Relaxed structures: Fm-3m Ag(100) on Fm-3m NbC(100)

5 cells of Ag(100) on 4 of NbC(100), with [031] along [011]; the film is strained by −2.0% and −2.0% in the plane and +2.7% along its normal. The learned potential PET-MAD placed the film on the substrate, for up to three pairs of terminations. DFT then relaxed up to 6 Å on each side of the interface, with the rest of the substrate held and the rest of the film rigid, and the same atoms of each slab alone.

The interface (Ag30C24Nb24), relaxed in r2SCAN+rVV10:
78
Lattice="6.3287 0 0 0 6.3287 0 0 0 38.4" pbc="T T F"
C 0.004 0 7.116
C 3.168 0 7.116
C 0.004 3.164 7.116
C 3.168 3.164 7.116
Nb 1.586 1.584 7.333
Nb 4.75 1.584 7.333
Nb 1.586 4.749 7.333
Nb 4.75 4.749 7.333
C 1.584 1.581 9.398
C 4.748 1.581 9.398
C 1.584 4.746 9.398
C 4.748 4.746 9.398
Nb 0.002 0 9.453
Nb 3.166 0 9.453
Nb 0.002 3.164 9.453
Nb 3.166 3.164 9.453
C 0 0 11.65
C 3.164 0 11.65
Nb 1.582 1.582 11.65
Nb 4.747 1.582 11.65
C 0 3.164 11.65
C 3.164 3.164 11.65
Nb 1.582 4.747 11.65
Nb 4.747 4.747 11.65
Nb 0 0.008 13.915
C 1.582 1.582 13.873
C 4.747 1.582 13.877
Nb 0.001 3.168 13.915
Nb 3.163 3.16 13.915
C 1.584 4.746 13.872
C 4.747 4.747 13.877
Nb 3.167 6.321 13.914
Nb 1.587 1.579 16.106
Nb 4.748 1.578 16.111
C 0 3.167 16.145
C 3.165 3.163 16.146
Nb 1.582 4.752 16.105
Nb 4.745 4.751 16.11
C 0.002 0.003 16.154
C 3.166 6.326 16.158
Nb 3.149 3.133 18.246
Nb 6.327 3.199 18.245
Nb 0.019 0.038 18.26
Nb 3.169 6.29 18.267
C 1.576 1.582 18.421
C 4.741 1.586 18.424
C 1.591 4.745 18.407
C 4.756 4.746 18.433
Ag 4.259 1.429 20.745
Ag 5.397 5.084 20.778
Ag 1.645 0.118 20.887
Ag 0.461 2.607 21.016
Ag 2.87 3.955 20.995
Ag 3.574 5.837 22.949
Ag 6.071 0.708 22.952
Ag 2.34 1.992 22.988
Ag 4.826 3.266 22.964
Ag 0.994 4.561 22.993
Ag 1.663 0.11 25.068
Ag 4.207 1.378 25.081
Ag 0.406 2.631 25.056
Ag 2.925 3.916 25.057
Ag 5.449 5.164 25.078
Ag 6.096 0.741 27.158
Ag 2.299 2.007 27.158
Ag 4.83 3.273 27.158
Ag 1.033 4.538 27.158
Ag 3.564 5.804 27.158
Ag 1.661 0.105 29.261
Ag 4.193 1.371 29.261
Ag 0.395 2.637 29.261
Ag 2.927 3.902 29.261
Ag 5.458 5.168 29.261
Ag 6.09 0.739 31.327
Ag 2.293 2.004 31.327
Ag 4.824 3.27 31.327
Ag 1.027 4.536 31.327
Ag 3.558 5.802 31.327

The strained slab of Fm-3m Ag(100) alone (Ag30), relaxed in r2SCAN+rVV10:
30
Lattice="6.3287 0 0 0 6.3287 0 0 0 24" pbc="T T F"
Ag 1.675 0.108 6.783
Ag 4.206 1.373 6.783
Ag 0.409 2.639 6.783
Ag 2.94 3.905 6.783
Ag 5.472 5.171 6.783
Ag 6.106 0.74 8.85
Ag 2.309 2.006 8.85
Ag 4.84 3.272 8.85
Ag 1.043 4.537 8.85
Ag 3.574 5.803 8.85
Ag 1.678 0.108 10.953
Ag 4.21 1.374 10.953
Ag 0.412 2.639 10.953
Ag 2.944 3.905 10.953
Ag 5.475 5.171 10.953
Ag 6.11 0.741 13.048
Ag 2.312 2.007 13.048
Ag 4.844 3.273 13.048
Ag 1.047 4.538 13.048
Ag 3.578 5.804 13.048
Ag 1.675 0.105 15.151
Ag 4.206 1.371 15.151
Ag 0.409 2.636 15.151
Ag 2.941 3.902 15.151
Ag 5.472 5.168 15.151
Ag 6.104 0.739 17.217
Ag 2.306 2.004 17.217
Ag 4.838 3.27 17.217
Ag 1.041 4.536 17.217
Ag 3.572 5.801 17.217
